Relaxed structures from a DFT study of an adlayer of CHC on Ru(10-11)

They can include metastable forms and reference structures, such as a clean host or a free molecule. Learned potentials proposed many of the starting structures, and made any amorphous part.

A slab (C2HRu56), relaxed in rev-vdW-DF2 with the first 28 atoms held:
59
Lattice="9.7555 0 0 -4.8777 9.4871 0 0 0 25" pbc="T T F"
Ru 3.493 0 6
Ru 8.371 1.355 6
Ru 3.493 2.711 6
Ru -1.385 4.066 6
Ru 3.493 5.421 6
Ru -1.385 6.777 6
Ru 3.493 8.132 6
Ru 0.866 0 6.343
Ru 5.743 1.355 6.343
Ru 0.866 2.711 6.343
Ru 5.744 4.066 6.343
Ru 0.866 5.421 6.343
Ru 5.744 6.777 6.343
Ru 0.866 8.132 6.343
Ru 7.241 0 8.058
Ru 2.363 1.355 8.058
Ru 7.241 2.711 8.058
Ru 2.363 4.066 8.058
Ru -2.515 5.421 8.058
Ru 2.363 6.777 8.058
Ru -2.515 8.132 8.058
Ru 4.614 0 8.401
Ru -0.264 1.355 8.401
Ru 4.614 2.711 8.401
Ru -0.264 4.066 8.401
Ru 4.614 5.421 8.401
Ru -0.264 6.777 8.401
Ru 4.614 8.132 8.401
Ru 1.227 0.013 10.144
Ru 6.108 4.068 10.141
Ru 1.215 5.428 10.139
Ru 6.117 6.782 10.15
Ru 1.216 8.136 10.139
Ru 6.084 1.359 10.153
Ru 1.209 2.719 10.153
Ru 8.346 0.001 10.482
Ru 3.469 1.363 10.494
Ru 8.347 2.712 10.494
Ru 3.469 4.074 10.48
Ru -1.405 5.424 10.489
Ru 3.468 6.782 10.45
Ru -1.406 8.138 10.491
Ru 0.133 1.362 12.143
Ru 5.013 2.72 12.141
Ru 0.115 6.779 12.144
Ru 5.004 0.001 12.153
Ru 0.129 4.077 12.152
Ru 5.027 5.432 12.174
Ru 5.024 8.134 12.174
Ru 2.364 0.041 12.436
Ru 7.214 1.349 12.422
Ru 2.339 2.723 12.424
Ru 7.243 4.036 12.437
Ru 2.341 5.411 12.476
Ru -2.492 6.784 12.469
Ru 2.338 8.149 12.469
C 3.741 6.773 13.293
C 5.024 6.791 13.836
H 5.377 6.795 14.869

A slab (C2HRu56), relaxed in rev-vdW-DF2 with the first 28 atoms held:
59
Lattice="9.7555 0 0 -4.8777 9.4871 0 0 0 25" pbc="T T F"
Ru 3.493 0 6
Ru 8.371 1.355 6
Ru 3.493 2.711 6
Ru -1.385 4.066 6
Ru 3.493 5.421 6
Ru -1.385 6.777 6
Ru 3.493 8.132 6
Ru 0.866 0 6.343
Ru 5.743 1.355 6.343
Ru 0.866 2.711 6.343
Ru 5.744 4.066 6.343
Ru 0.866 5.421 6.343
Ru 5.744 6.777 6.343
Ru 0.866 8.132 6.343
Ru 7.241 0 8.058
Ru 2.363 1.355 8.058
Ru 7.241 2.711 8.058
Ru 2.363 4.066 8.058
Ru -2.515 5.421 8.058
Ru 2.363 6.777 8.058
Ru -2.515 8.132 8.058
Ru 4.614 0 8.401
Ru -0.264 1.355 8.401
Ru 4.614 2.711 8.401
Ru -0.264 4.066 8.401
Ru 4.614 5.421 8.401
Ru -0.264 6.777 8.401
Ru 4.614 8.132 8.401
Ru 1.233 0.003 10.129
Ru 6.099 1.375 10.14
Ru 6.081 4.07 10.099
Ru 1.227 5.429 10.148
Ru 1.236 2.711 10.158
Ru 6.096 6.777 10.155
Ru 1.217 8.146 10.16
Ru 8.351 0.017 10.492
Ru 3.472 1.358 10.482
Ru 8.347 2.724 10.471
Ru 3.473 4.079 10.477
Ru -1.401 5.414 10.504
Ru 3.463 6.788 10.484
Ru -1.403 8.129 10.487
Ru 5.01 0.02 12.147
Ru 5.037 2.727 12.127
Ru 5.027 5.416 12.139
Ru 0.143 6.807 12.149
Ru 5.011 8.132 12.136
Ru 0.147 1.357 12.197
Ru 0.115 4.084 12.21
Ru 2.331 0.009 12.425
Ru 2.404 2.729 12.438
Ru 2.358 5.431 12.43
Ru -2.541 6.806 12.428
Ru 2.343 8.132 12.431
Ru 7.241 1.302 12.491
Ru 7.227 4.125 12.546
C -1.111 2.529 13.356
C -1.012 3.76 13.961
H -0.894 4.129 14.978

A slab (C2HRu56), relaxed in rev-vdW-DF2 with the first 28 atoms held:
59
Lattice="9.7555 0 0 -4.8777 9.4871 0 0 0 25" pbc="T T F"
Ru 3.493 0 6
Ru 8.371 1.355 6
Ru 3.493 2.711 6
Ru -1.385 4.066 6
Ru 3.493 5.421 6
Ru -1.385 6.777 6
Ru 3.493 8.132 6
Ru 0.866 0 6.343
Ru 5.743 1.355 6.343
Ru 0.866 2.711 6.343
Ru 5.744 4.066 6.343
Ru 0.866 5.421 6.343
Ru 5.744 6.777 6.343
Ru 0.866 8.132 6.343
Ru 7.241 0 8.058
Ru 2.363 1.355 8.058
Ru 7.241 2.711 8.058
Ru 2.363 4.066 8.058
Ru -2.515 5.421 8.058
Ru 2.363 6.777 8.058
Ru -2.515 8.132 8.058
Ru 4.614 0 8.401
Ru -0.264 1.355 8.401
Ru 4.614 2.711 8.401
Ru -0.264 4.066 8.401
Ru 4.614 5.421 8.401
Ru -0.264 6.777 8.401
Ru 4.614 8.132 8.401
Ru 1.236 0.01 10.131
Ru 6.117 4.07 10.131
Ru 6.097 1.356 10.152
Ru 1.222 2.721 10.154
Ru 1.232 5.427 10.158
Ru 6.1 6.783 10.165
Ru 1.232 8.138 10.161
Ru 8.373 0 10.48
Ru 3.47 1.372 10.48
Ru 8.348 2.705 10.48
Ru 3.496 4.073 10.479
Ru -1.399 5.425 10.475
Ru 3.464 6.78 10.466
Ru -1.397 8.14 10.476
Ru 4.983 0.008 12.142
Ru 0.128 1.372 12.141
Ru 5.01 2.711 12.142
Ru 0.11 4.069 12.139
Ru 0.104 6.783 12.143
Ru 5.037 5.448 12.203
Ru 5.036 8.115 12.204
Ru 2.337 0.013 12.429
Ru 7.211 1.353 12.421
Ru 2.334 2.718 12.427
Ru 7.217 4.066 12.43
Ru -2.477 6.782 12.434
Ru 2.322 5.352 12.494
Ru 2.321 8.212 12.496
C 3.879 6.781 13.307
C 2.692 6.773 13.996
H 2.365 6.784 15.035

A slab (C4H2Ru56), relaxed in rev-vdW-DF2 with the first 28 atoms held:
62
Lattice="9.7555 0 0 -4.8777 9.4871 0 0 0 25" pbc="T T F"
Ru 3.493 0 6
Ru 8.371 1.355 6
Ru 3.493 2.711 6
Ru -1.385 4.066 6
Ru 3.493 5.421 6
Ru -1.385 6.777 6
Ru 3.493 8.132 6
Ru 0.866 0 6.343
Ru 5.743 1.355 6.343
Ru 0.866 2.711 6.343
Ru 5.744 4.066 6.343
Ru 0.866 5.421 6.343
Ru 5.744 6.777 6.343
Ru 0.866 8.132 6.343
Ru 7.241 0 8.058
Ru 2.363 1.355 8.058
Ru 7.241 2.711 8.058
Ru 2.363 4.066 8.058
Ru -2.515 5.421 8.058
Ru 2.363 6.777 8.058
Ru -2.515 8.132 8.058
Ru 4.614 0 8.401
Ru -0.264 1.355 8.401
Ru 4.614 2.711 8.401
Ru -0.264 4.066 8.401
Ru 4.614 5.421 8.401
Ru -0.264 6.777 8.401
Ru 4.614 8.132 8.401
Ru 1.222 0.003 10.126
Ru 6.104 1.363 10.13
Ru 1.221 2.709 10.146
Ru 6.089 4.068 10.102
Ru 1.217 5.427 10.132
Ru 6.102 6.784 10.144
Ru 1.201 8.14 10.159
Ru 8.346 0.007 10.493
Ru 3.469 1.364 10.476
Ru 8.341 2.716 10.473
Ru 3.465 4.073 10.452
Ru -1.401 5.409 10.498
Ru 3.46 6.779 10.482
Ru -1.406 8.133 10.491
Ru 5.014 0.023 12.145
Ru 5.01 8.129 12.13
Ru 0.142 1.344 12.198
Ru 5.062 2.73 12.16
Ru 0.087 4.084 12.195
Ru 5.038 5.423 12.172
Ru 0.132 6.801 12.152
Ru 2.329 0.01 12.419
Ru -2.517 6.832 12.434
Ru 2.338 8.119 12.424
Ru 7.265 1.272 12.492
Ru 2.393 2.691 12.479
Ru 2.35 5.436 12.461
Ru 7.266 4.139 12.58
C 3.736 4.062 13.29
C -1.102 2.506 13.376
C 5.017 4.054 13.838
C -0.955 3.734 13.978
H 5.353 4.052 14.876
H -0.81 4.09 14.998

A slab (C4H2Ru56), relaxed in rev-vdW-DF2 with the first 28 atoms held:
62
Lattice="9.7555 0 0 -4.8777 9.4871 0 0 0 25" pbc="T T F"
Ru 3.493 0 6
Ru 8.371 1.355 6
Ru 3.493 2.711 6
Ru -1.385 4.066 6
Ru 3.493 5.421 6
Ru -1.385 6.777 6
Ru 3.493 8.132 6
Ru 0.866 0 6.343
Ru 5.743 1.355 6.343
Ru 0.866 2.711 6.343
Ru 5.744 4.066 6.343
Ru 0.866 5.421 6.343
Ru 5.744 6.777 6.343
Ru 0.866 8.132 6.343
Ru 7.241 0 8.058
Ru 2.363 1.355 8.058
Ru 7.241 2.711 8.058
Ru 2.363 4.066 8.058
Ru -2.515 5.421 8.058
Ru 2.363 6.777 8.058
Ru -2.515 8.132 8.058
Ru 4.614 0 8.401
Ru -0.264 1.355 8.401
Ru 4.614 2.711 8.401
Ru -0.264 4.066 8.401
Ru 4.614 5.421 8.401
Ru -0.264 6.777 8.401
Ru 4.614 8.132 8.401
Ru 1.215 0.009 10.122
Ru 6.096 1.36 10.148
Ru 1.202 2.714 10.137
Ru 6.11 4.072 10.129
Ru 1.2 5.424 10.135
Ru 6.099 6.781 10.148
Ru 1.218 8.13 10.121
Ru 3.457 1.357 10.46
Ru 8.34 2.712 10.49
Ru 3.468 4.07 10.483
Ru -1.412 5.427 10.492
Ru 3.457 6.781 10.459
Ru -1.41 8.143 10.486
Ru 3.469 9.484 10.489
Ru 0.123 1.358 12.14
Ru 0.125 6.782 12.141
Ru 5.019 0.016 12.181
Ru 5.029 2.709 12.173
Ru 0.122 4.071 12.152
Ru 5.032 5.432 12.175
Ru 5.017 8.125 12.179
Ru 7.269 4.069 12.437
Ru 2.352 0.016 12.476
Ru 7.266 1.352 12.454
Ru 2.337 2.738 12.468
Ru 2.338 5.401 12.472
Ru -2.489 6.789 12.455
Ru 2.349 8.121 12.47
C 3.72 1.365 13.31
C 3.721 6.756 13.307
C 5.005 1.378 13.84
C 5.004 6.785 13.842
H 5.375 1.377 14.867
H 5.372 6.792 14.869

A slab (C4H2Ru56), relaxed in rev-vdW-DF2 with the first 28 atoms held:
62
Lattice="9.7555 0 0 -4.8777 9.4871 0 0 0 25" pbc="T T F"
Ru 3.493 0 6
Ru 8.371 1.355 6
Ru 3.493 2.711 6
Ru -1.385 4.066 6
Ru 3.493 5.421 6
Ru -1.385 6.777 6
Ru 3.493 8.132 6
Ru 0.866 0 6.343
Ru 5.743 1.355 6.343
Ru 0.866 2.711 6.343
Ru 5.744 4.066 6.343
Ru 0.866 5.421 6.343
Ru 5.744 6.777 6.343
Ru 0.866 8.132 6.343
Ru 7.241 0 8.058
Ru 2.363 1.355 8.058
Ru 7.241 2.711 8.058
Ru 2.363 4.066 8.058
Ru -2.515 5.421 8.058
Ru 2.363 6.777 8.058
Ru -2.515 8.132 8.058
Ru 4.614 0 8.401
Ru -0.264 1.355 8.401
Ru 4.614 2.711 8.401
Ru -0.264 4.066 8.401
Ru 4.614 5.421 8.401
Ru -0.264 6.777 8.401
Ru 4.614 8.132 8.401
Ru 1.225 0.001 10.135
Ru 6.104 1.358 10.136
Ru 1.216 2.72 10.131
Ru 6.09 4.078 10.14
Ru 6.096 6.775 10.136
Ru 1.219 8.131 10.127
Ru 1.195 5.426 10.153
Ru 8.339 0 10.459
Ru 3.459 1.361 10.457
Ru 8.342 2.711 10.482
Ru 3.464 4.069 10.492
Ru -1.41 5.423 10.499
Ru 3.464 6.782 10.489
Ru -1.411 8.138 10.479
Ru 0.132 4.063 12.147
Ru 5.009 5.428 12.133
Ru 0.133 6.792 12.146
Ru 5.006 0.005 12.171
Ru 0.126 1.358 12.172
Ru 5.029 2.725 12.178
Ru 5.032 8.13 12.179
Ru 7.239 4.097 12.43
Ru 2.334 5.423 12.418
Ru -2.514 6.752 12.431
Ru 7.238 1.372 12.512
Ru 2.366 2.748 12.474
Ru 2.368 8.094 12.478
Ru -2.513 9.479 12.514
C 3.764 1.371 13.309
C 3.759 9.459 13.308
C 0.168 0.023 13.84
C 5.055 1.361 13.837
H 0.525 0.043 14.872
H 5.41 1.35 14.87

A slab (C4H2Ru56), relaxed in rev-vdW-DF2 with the first 28 atoms held:
62
Lattice="9.7555 0 0 -4.8777 9.4871 0 0 0 25" pbc="T T F"
Ru 3.493 0 6
Ru 8.371 1.355 6
Ru 3.493 2.711 6
Ru -1.385 4.066 6
Ru 3.493 5.421 6
Ru -1.385 6.777 6
Ru 3.493 8.132 6
Ru 0.866 0 6.343
Ru 5.743 1.355 6.343
Ru 0.866 2.711 6.343
Ru 5.744 4.066 6.343
Ru 0.866 5.421 6.343
Ru 5.744 6.777 6.343
Ru 0.866 8.132 6.343
Ru 7.241 0 8.058
Ru 2.363 1.355 8.058
Ru 7.241 2.711 8.058
Ru 2.363 4.066 8.058
Ru -2.515 5.421 8.058
Ru 2.363 6.777 8.058
Ru -2.515 8.132 8.058
Ru 4.614 0 8.401
Ru -0.264 1.355 8.401
Ru 4.614 2.711 8.401
Ru -0.264 4.066 8.401
Ru 4.614 5.421 8.401
Ru -0.264 6.777 8.401
Ru 4.614 8.132 8.401
Ru 1.205 0.013 10.093
Ru 6.09 1.361 10.144
Ru 6.102 4.071 10.145
Ru 1.223 5.42 10.113
Ru 6.108 6.79 10.136
Ru 1.204 2.712 10.155
Ru 1.224 8.128 10.15
Ru 8.348 0.001 10.476
Ru 3.473 1.35 10.513
Ru 8.336 2.715 10.488
Ru 3.471 4.067 10.48
Ru -1.403 5.436 10.489
Ru 3.464 6.778 10.453
Ru -1.415 8.15 10.476
Ru 0.155 1.347 12.135
Ru 5.017 2.741 12.142
Ru 0.127 4.069 12.141
Ru 4.993 0.022 12.216
Ru 5.024 5.431 12.178
Ru 0.125 6.775 12.188
Ru 5.061 8.143 12.159
Ru 7.23 1.355 12.421
Ru 2.335 2.75 12.422
Ru 7.243 4.035 12.434
Ru 2.325 5.428 12.465
Ru -2.483 6.713 12.517
Ru 2.397 8.184 12.48
Ru 2.379 0.096 12.551
C 3.736 6.776 13.284
C -1.092 7.942 13.379
C 5.012 6.832 13.832
C -1.018 9.181 13.975
H 5.361 6.846 14.866
H 4.002 0.064 14.99

A slab (C6H3Ru56), relaxed in rev-vdW-DF2 with the first 28 atoms held:
65
Lattice="9.7555 0 0 -4.8777 9.4871 0 0 0 25" pbc="T T F"
Ru 3.493 0 6
Ru 8.371 1.355 6
Ru 3.493 2.711 6
Ru -1.385 4.066 6
Ru 3.493 5.421 6
Ru -1.385 6.777 6
Ru 3.493 8.132 6
Ru 0.866 0 6.343
Ru 5.743 1.355 6.343
Ru 0.866 2.711 6.343
Ru 5.744 4.066 6.343
Ru 0.866 5.421 6.343
Ru 5.744 6.777 6.343
Ru 0.866 8.132 6.343
Ru 7.241 0 8.058
Ru 2.363 1.355 8.058
Ru 7.241 2.711 8.058
Ru 2.363 4.066 8.058
Ru -2.515 5.421 8.058
Ru 2.363 6.777 8.058
Ru -2.515 8.132 8.058
Ru 4.614 0 8.401
Ru -0.264 1.355 8.401
Ru 4.614 2.711 8.401
Ru -0.264 4.066 8.401
Ru 4.614 5.421 8.401
Ru -0.264 6.777 8.401
Ru 4.614 8.132 8.401
Ru 1.214 0 10.112
Ru 6.108 1.365 10.112
Ru 1.209 2.708 10.144
Ru 6.075 4.067 10.099
Ru 1.219 5.423 10.112
Ru 6.09 6.782 10.121
Ru 1.214 8.142 10.152
Ru 8.344 0.011 10.49
Ru 3.473 1.358 10.482
Ru 8.332 2.718 10.478
Ru 3.454 4.073 10.456
Ru -1.401 5.416 10.502
Ru 3.461 6.776 10.486
Ru -1.418 8.128 10.46
Ru 5.009 8.13 12.128
Ru 5.029 0.006 12.175
Ru 0.136 1.345 12.193
Ru 5.069 2.728 12.156
Ru 0.098 4.091 12.193
Ru 5.038 5.418 12.175
Ru 0.151 6.816 12.18
Ru 2.335 0.032 12.464
Ru 7.286 1.305 12.49
Ru 2.393 2.684 12.475
Ru 2.364 5.414 12.462
Ru -2.53 6.813 12.478
Ru 2.392 8.127 12.451
Ru 7.271 4.133 12.566
C 3.726 4.052 13.298
C -1.16 8.143 13.32
C -1.084 2.528 13.383
C 5.008 4.04 13.837
C 0.124 8.175 13.847
C -0.944 3.763 13.973
H 5.353 4.036 14.873
H 0.502 8.186 14.87
H -0.808 4.134 14.988

A slab (C6H3Ru56), relaxed in rev-vdW-DF2 with the first 28 atoms held:
65
Lattice="9.7555 0 0 -4.8777 9.4871 0 0 0 25" pbc="T T F"
Ru 3.493 0 6
Ru 8.371 1.355 6
Ru 3.493 2.711 6
Ru -1.385 4.066 6
Ru 3.493 5.421 6
Ru -1.385 6.777 6
Ru 3.493 8.132 6
Ru 0.866 0 6.343
Ru 5.743 1.355 6.343
Ru 0.866 2.711 6.343
Ru 5.744 4.066 6.343
Ru 0.866 5.421 6.343
Ru 5.744 6.777 6.343
Ru 0.866 8.132 6.343
Ru 7.241 0 8.058
Ru 2.363 1.355 8.058
Ru 7.241 2.711 8.058
Ru 2.363 4.066 8.058
Ru -2.515 5.421 8.058
Ru 2.363 6.777 8.058
Ru -2.515 8.132 8.058
Ru 4.614 0 8.401
Ru -0.264 1.355 8.401
Ru 4.614 2.711 8.401
Ru -0.264 4.066 8.401
Ru 4.614 5.421 8.401
Ru -0.264 6.777 8.401
Ru 4.614 8.132 8.401
Ru 6.098 1.358 10.107
Ru 1.209 2.713 10.134
Ru 6.09 4.066 10.135
Ru 1.22 5.425 10.108
Ru 6.083 6.787 10.118
Ru 1.205 8.136 10.147
Ru -3.667 9.482 10.115
Ru 8.34 0.008 10.488
Ru 3.472 1.357 10.487
Ru 8.33 2.708 10.463
Ru 3.451 4.071 10.46
Ru -1.406 5.426 10.485
Ru 3.464 6.777 10.495
Ru -1.423 8.133 10.468
Ru 5.011 8.136 12.133
Ru 0.145 1.361 12.182
Ru 5.018 2.718 12.168
Ru 0.137 4.065 12.168
Ru 5.02 5.423 12.181
Ru 0.153 6.791 12.181
Ru 0.148 9.479 12.181
Ru 2.394 8.136 12.444
Ru 2.353 0 12.47
Ru 7.259 1.341 12.473
Ru 2.371 2.689 12.503
Ru 7.248 4.096 12.501
Ru 2.379 5.431 12.471
Ru -2.523 6.779 12.474
C -1.143 2.695 13.319
C 3.744 4.067 13.32
C -1.169 8.127 13.321
C 0.144 2.741 13.843
C 5.032 4.059 13.844
C 0.118 8.141 13.845
H 0.515 2.756 14.869
H 5.4 4.053 14.871
H 0.494 8.143 14.869

A slab (C6H3Ru56), relaxed in rev-vdW-DF2 with the first 28 atoms held:
65
Lattice="9.7555 0 0 -4.8777 9.4871 0 0 0 25" pbc="T T F"
Ru 3.493 0 6
Ru 8.371 1.355 6
Ru 3.493 2.711 6
Ru -1.385 4.066 6
Ru 3.493 5.421 6
Ru -1.385 6.777 6
Ru 3.493 8.132 6
Ru 0.866 0 6.343
Ru 5.743 1.355 6.343
Ru 0.866 2.711 6.343
Ru 5.744 4.066 6.343
Ru 0.866 5.421 6.343
Ru 5.744 6.777 6.343
Ru 0.866 8.132 6.343
Ru 7.241 0 8.058
Ru 2.363 1.355 8.058
Ru 7.241 2.711 8.058
Ru 2.363 4.066 8.058
Ru -2.515 5.421 8.058
Ru 2.363 6.777 8.058
Ru -2.515 8.132 8.058
Ru 4.614 0 8.401
Ru -0.264 1.355 8.401
Ru 4.614 2.711 8.401
Ru -0.264 4.066 8.401
Ru 4.614 5.421 8.401
Ru -0.264 6.777 8.401
Ru 4.614 8.132 8.401
Ru 1.207 0.009 10.127
Ru 1.215 2.711 10.124
Ru 6.105 4.066 10.096
Ru 1.212 5.436 10.134
Ru 6.09 6.769 10.148
Ru 1.212 8.137 10.072
Ru 6.094 1.352 10.15
Ru 3.449 1.362 10.454
Ru 8.347 2.712 10.481
Ru 3.474 4.076 10.489
Ru -1.421 5.419 10.458
Ru 3.454 6.79 10.48
Ru -1.403 8.14 10.479
Ru 3.472 9.476 10.514
Ru 0.134 1.382 12.139
Ru 5.058 0.001 12.168
Ru 5.015 2.695 12.174
Ru 0.142 4.081 12.181
Ru 5.01 5.412 12.183
Ru 0.193 6.789 12.156
Ru 4.991 8.147 12.206
Ru 7.264 1.391 12.448
Ru 2.351 2.698 12.471
Ru 7.217 4.09 12.463
Ru 2.399 5.357 12.505
Ru -2.474 6.837 12.475
Ru -2.522 9.46 12.475
Ru 2.406 8.187 12.553
C 3.71 1.331 13.307
C -1.157 5.432 13.294
C 3.812 6.57 13.382
C 4.996 1.341 13.832
C 0.124 5.486 13.83
C 3.884 7.81 13.979
H 5.369 1.346 14.857
H 0.484 5.495 14.86
H 4.038 8.181 14.991

A slab (C6H3Ru56), relaxed in rev-vdW-DF2 with the first 28 atoms held:
65
Lattice="9.7555 0 0 -4.8777 9.4871 0 0 0 25" pbc="T T F"
Ru 3.493 0 6
Ru 8.371 1.355 6
Ru 3.493 2.711 6
Ru -1.385 4.066 6
Ru 3.493 5.421 6
Ru -1.385 6.777 6
Ru 3.493 8.132 6
Ru 0.866 0 6.343
Ru 5.743 1.355 6.343
Ru 0.866 2.711 6.343
Ru 5.744 4.066 6.343
Ru 0.866 5.421 6.343
Ru 5.744 6.777 6.343
Ru 0.866 8.132 6.343
Ru 7.241 0 8.058
Ru 2.363 1.355 8.058
Ru 7.241 2.711 8.058
Ru 2.363 4.066 8.058
Ru -2.515 5.421 8.058
Ru 2.363 6.777 8.058
Ru -2.515 8.132 8.058
Ru 4.614 0 8.401
Ru -0.264 1.355 8.401
Ru 4.614 2.711 8.401
Ru -0.264 4.066 8.401
Ru 4.614 5.421 8.401
Ru -0.264 6.777 8.401
Ru 4.614 8.132 8.401
Ru 1.2 0 10.076
Ru 6.104 1.367 10.124
Ru 1.215 2.702 10.147
Ru 6.08 4.078 10.105
Ru 1.224 5.423 10.108
Ru 6.097 6.793 10.124
Ru 1.216 8.134 10.156
Ru 8.342 0.016 10.479
Ru 3.474 1.353 10.498
Ru 8.329 2.721 10.47
Ru 3.465 4.065 10.454
Ru -1.403 5.423 10.504
Ru 3.462 6.774 10.477
Ru -1.414 8.139 10.475
Ru 5.051 8.142 12.112
Ru 4.995 0.034 12.2
Ru 0.159 1.333 12.184
Ru 5.068 2.754 12.159
Ru 0.095 4.082 12.189
Ru 5.037 5.431 12.175
Ru 0.147 6.798 12.195
Ru 2.398 8.132 12.426
Ru 2.348 0.053 12.533
Ru 7.281 1.272 12.488
Ru 2.387 2.714 12.478
Ru 2.343 5.449 12.455
Ru -2.501 6.777 12.491
Ru 7.273 4.134 12.574
C 3.72 4.074 13.3
C -1.098 2.502 13.37
C -1.084 7.976 13.373
C 4.998 4.07 13.844
C -0.945 3.731 13.967
C -1.001 9.218 13.958
H 5.349 4.083 14.877
H 3.986 0.117 14.971
H -0.794 4.096 14.982

A slab (C8H4Ru56), relaxed in rev-vdW-DF2 with the first 28 atoms held:
68
Lattice="9.7555 0 0 -4.8777 9.4871 0 0 0 25" pbc="T T F"
Ru 3.493 0 6
Ru 8.371 1.355 6
Ru 3.493 2.711 6
Ru -1.385 4.066 6
Ru 3.493 5.421 6
Ru -1.385 6.777 6
Ru 3.493 8.132 6
Ru 0.866 0 6.343
Ru 5.743 1.355 6.343
Ru 0.866 2.711 6.343
Ru 5.744 4.066 6.343
Ru 0.866 5.421 6.343
Ru 5.744 6.777 6.343
Ru 0.866 8.132 6.343
Ru 7.241 0 8.058
Ru 2.363 1.355 8.058
Ru 7.241 2.711 8.058
Ru 2.363 4.066 8.058
Ru -2.515 5.421 8.058
Ru 2.363 6.777 8.058
Ru -2.515 8.132 8.058
Ru 4.614 0 8.401
Ru -0.264 1.355 8.401
Ru 4.614 2.711 8.401
Ru -0.264 4.066 8.401
Ru 4.614 5.421 8.401
Ru -0.264 6.777 8.401
Ru 4.614 8.132 8.401
Ru 1.221 0.003 10.096
Ru 6.098 1.366 10.104
Ru 1.201 2.711 10.134
Ru 6.074 4.064 10.087
Ru 1.21 5.424 10.113
Ru 6.092 6.778 10.123
Ru 1.211 8.139 10.135
Ru 8.345 0.004 10.479
Ru 3.473 1.365 10.481
Ru 8.327 2.713 10.475
Ru 3.457 4.088 10.477
Ru -1.407 5.414 10.507
Ru 3.451 6.765 10.473
Ru -1.42 8.13 10.454
Ru 5.07 2.726 12.15
Ru 5.021 0.027 12.174
Ru 0.132 1.331 12.187
Ru 0.109 4.082 12.181
Ru 0.138 6.815 12.163
Ru 5.012 8.129 12.162
Ru 5.089 5.404 12.307
Ru 2.353 0.04 12.457
Ru 7.279 1.316 12.476
Ru 2.381 2.659 12.469
Ru 2.409 5.4 12.531
Ru -2.487 6.797 12.492
Ru 2.364 8.174 12.501
Ru 7.311 4.102 12.559
C -1.131 8.162 13.316
C -1.055 2.52 13.385
C 3.633 3.937 13.381
C 3.654 6.862 13.371
C 0.156 8.17 13.841
C 4.926 3.92 13.87
C 4.944 6.885 13.867
C -0.929 3.758 13.974
H 5.33 3.924 14.883
H 5.35 6.894 14.88
H 0.527 8.171 14.867
H -0.767 4.134 14.984

A slab (C8H4Ru56), relaxed in rev-vdW-DF2 with the first 28 atoms held:
68
Lattice="9.7555 0 0 -4.8777 9.4871 0 0 0 25" pbc="T T F"
Ru 3.493 0 6
Ru 8.371 1.355 6
Ru 3.493 2.711 6
Ru -1.385 4.066 6
Ru 3.493 5.421 6
Ru -1.385 6.777 6
Ru 3.493 8.132 6
Ru 0.866 0 6.343
Ru 5.743 1.355 6.343
Ru 0.866 2.711 6.343
Ru 5.744 4.066 6.343
Ru 0.866 5.421 6.343
Ru 5.744 6.777 6.343
Ru 0.866 8.132 6.343
Ru 7.241 0 8.058
Ru 2.363 1.355 8.058
Ru 7.241 2.711 8.058
Ru 2.363 4.066 8.058
Ru -2.515 5.421 8.058
Ru 2.363 6.777 8.058
Ru -2.515 8.132 8.058
Ru 4.614 0 8.401
Ru -0.264 1.355 8.401
Ru 4.614 2.711 8.401
Ru -0.264 4.066 8.401
Ru 4.614 5.421 8.401
Ru -0.264 6.777 8.401
Ru 4.614 8.132 8.401
Ru 1.212 0.005 10.101
Ru 6.075 1.36 10.125
Ru 1.211 2.705 10.122
Ru 6.09 4.068 10.103
Ru 1.207 5.43 10.124
Ru 6.079 6.774 10.127
Ru 1.216 8.131 10.101
Ru 8.348 0.011 10.488
Ru 3.448 1.349 10.461
Ru 8.332 2.727 10.481
Ru 3.47 4.069 10.482
Ru -1.424 5.405 10.484
Ru 3.45 6.782 10.459
Ru -1.409 8.127 10.483
Ru 0.144 1.359 12.169
Ru 5.016 2.705 12.164
Ru 5.019 5.43 12.164
Ru 0.141 6.775 12.168
Ru 5.018 8.146 12.178
Ru 0.145 9.476 12.178
Ru 0.187 4.068 12.312
Ru 7.236 1.314 12.495
Ru 2.403 2.727 12.486
Ru 7.286 4.061 12.535
Ru 2.402 5.408 12.488
Ru -2.519 6.824 12.496
Ru 2.376 8.139 12.463
Ru -2.502 9.478 12.464
C 3.74 1.33 13.319
C 3.744 6.79 13.318
C -1.224 2.594 13.39
C -1.231 5.527 13.384
C 5.031 1.365 13.835
C 5.035 6.777 13.836
C 0.066 2.591 13.882
C 0.057 5.548 13.881
H 5.402 1.381 14.861
H 0.484 2.595 14.889
H 0.47 5.549 14.89
H 5.404 6.768 14.863
